Relaxed structures: I4/mmm WSi2(110) on Fd-3m Ge(111)

3 cells of WSi2(110) on 4 of Ge(111), with [3-3-1] along [10-1]; the film is strained by +2.6% and +2.0% in the plane and −0.5% along its normal. The learned potential PET-MAD placed the film on the substrate, for up to three pairs of terminations. DFT then relaxed up to 6 Å on each side of the interface, with the rest of the substrate held and the rest of the film rigid, and the same atoms of each slab alone.

The interface (56 Ge, 4 H, 36 Si and 18 W atoms), relaxed in r2SCAN+rVV10:
114
Lattice="8.0016 0 0 -4.0008 6.9296 0 0 0 50.4" pbc="T T F"
H 2.011 1.156 7.379
H 6.012 1.156 7.379
H 0.01 4.621 7.379
H 4.011 4.621 7.379
Ge 2.009 1.157 8.921
Ge 6.01 1.157 8.921
Ge 0.009 4.622 8.921
Ge 4.01 4.622 8.921
Ge 0.008 2.312 9.7
Ge 4.009 2.312 9.7
Ge -1.992 5.776 9.7
Ge 2.008 5.776 9.7
Ge 0.007 2.311 12.145
Ge 4.008 2.311 12.145
Ge -1.993 5.775 12.145
Ge 2.008 5.775 12.145
Ge 0.007 0.001 12.967
Ge 4.008 0.001 12.967
Ge -1.993 3.465 12.967
Ge 2.007 3.465 12.967
Ge 0 0 15.416
Ge 4.001 0 15.416
Ge -2 3.465 15.416
Ge 2 3.465 15.416
Ge 2 1.155 16.233
Ge 6.001 1.155 16.233
Ge 0 4.62 16.233
Ge 4.001 4.62 16.233
Ge 2 1.155 18.683
Ge 6.001 1.155 18.683
Ge 0 4.62 18.683
Ge 4.001 4.62 18.683
Ge 0 2.31 19.5
Ge 4.001 2.31 19.5
Ge -2 5.775 19.5
Ge 2 5.775 19.5
Ge 0 2.31 21.95
Ge 4.001 2.31 21.95
Ge -2 5.775 21.95
Ge 2 5.775 21.95
Ge 0 0 22.766
Ge 4.001 0 22.766
Ge -2 3.465 22.766
Ge 2 3.465 22.766
Ge 7.97 0.033 25.231
Ge 2.026 3.489 25.222
Ge 5.977 3.454 25.219
Ge -0.037 6.878 25.21
Ge 5.921 1.145 26.029
Ge 1.999 1.173 26.003
Ge -0.013 4.562 26.052
Ge 4.024 4.661 26.087
Ge 2.008 1.252 28.427
Ge 5.829 1.164 28.482
Ge -0.003 4.424 28.523
Ge 4.143 4.833 28.59
Ge 1.931 5.74 29.279
Ge -0.1 2.08 29.423
Ge 3.929 2.492 29.428
Ge -1.758 5.945 29.434
Si 0.726 3.608 31.738
Si 2.022 5.898 31.707
Si 2.008 1.271 31.843
Si 4.796 1.266 31.777
W 3.401 3.537 31.809
Si -1.947 3.554 31.82
Si -3.322 5.97 31.785
W -0.581 1.335 31.903
W -0.678 5.91 31.851
Si 4.023 0.118 34.023
Si 6.71 0.124 34.043
Si 0.048 2.452 34.023
Si 2.717 2.452 34.014
Si 4.043 4.721 34.014
Si -1.286 4.758 34.012
W 1.387 4.755 34.048
W 1.365 0.116 34.075
W 5.369 2.426 34.065
W -0.626 1.283 36.296
Si 2.034 1.268 36.294
Si 4.715 1.288 36.292
Si -1.966 3.577 36.291
Si 0.716 3.606 36.285
W 3.374 3.59 36.299
Si -3.289 5.907 36.29
W -0.624 5.897 36.3
Si 2.034 5.887 36.285
W 1.373 0.124 38.538
Si 4.034 0.109 38.537
Si 6.718 0.14 38.539
Si 0.034 2.419 38.537
W 5.374 2.434 38.538
Si 2.717 2.45 38.539
W 1.373 4.743 38.538
Si 4.034 4.729 38.537
Si -1.283 4.76 38.539
W -0.626 1.281 40.731
W 3.375 3.591 40.731
W -0.626 5.901 40.731
Si 2.037 1.273 40.795
Si 4.714 1.29 40.797
Si -1.964 3.583 40.795
Si 0.714 3.6 40.797
Si -3.287 5.909 40.797
Si 2.037 5.893 40.795
W 1.379 0.127 42.899
W 5.38 2.437 42.899
W 1.379 4.747 42.899
Si 4.028 0.1 43.035
Si 6.728 0.153 43.042
Si 0.027 2.41 43.035
Si 2.727 2.463 43.042
Si 4.028 4.72 43.035
Si -1.274 4.773 43.042

The strained slab of I4/mmm WSi2(110) alone (36 Si and 18 W atoms), relaxed in r2SCAN+rVV10:
54
Lattice="8.0016 0 0 -4.0008 6.9296 0 0 0 25.6" pbc="T T F"
Si 1.998 1.215 7.147
Si 4.744 1.351 7.147
Si -2.003 3.525 7.147
Si 0.743 3.661 7.147
Si 1.998 5.835 7.147
Si -3.258 5.971 7.147
W -0.63 1.283 7.282
W 3.37 3.593 7.282
W -0.63 5.903 7.282
W 1.37 0.127 9.448
Si 4.028 0.112 9.402
Si 6.713 0.142 9.402
Si 0.027 2.422 9.402
W 5.371 2.437 9.448
Si 2.712 2.452 9.402
W 1.37 4.747 9.448
Si 4.028 4.732 9.402
Si -1.289 4.762 9.402
W -0.631 1.281 11.676
Si 2.033 1.275 11.674
Si 4.706 1.286 11.673
Si -1.968 3.585 11.674
Si 0.705 3.596 11.673
W 3.369 3.59 11.676
Si -3.295 5.906 11.673
W -0.631 5.9 11.676
Si 2.033 5.895 11.674
W 1.368 0.123 13.917
Si 4.029 0.109 13.916
Si 6.713 0.14 13.918
Si 0.028 2.419 13.916
Si 2.712 2.45 13.918
W 5.368 2.433 13.917
W 1.368 4.743 13.917
Si 4.029 4.729 13.916
Si -1.289 4.76 13.918
W -0.631 1.281 16.11
W 3.369 3.591 16.11
W -0.631 5.901 16.11
Si 2.031 1.273 16.174
Si 4.709 1.29 16.176
Si -1.97 3.583 16.174
Si 0.708 3.599 16.176
Si -3.293 5.909 16.176
Si 2.031 5.893 16.174
W 1.374 0.127 18.279
W 5.375 2.437 18.279
W 1.374 4.747 18.279
Si 4.023 0.1 18.415
Si 6.722 0.153 18.422
Si 0.022 2.41 18.415
Si 2.721 2.463 18.422
Si 4.023 4.72 18.415
Si -1.28 4.772 18.422
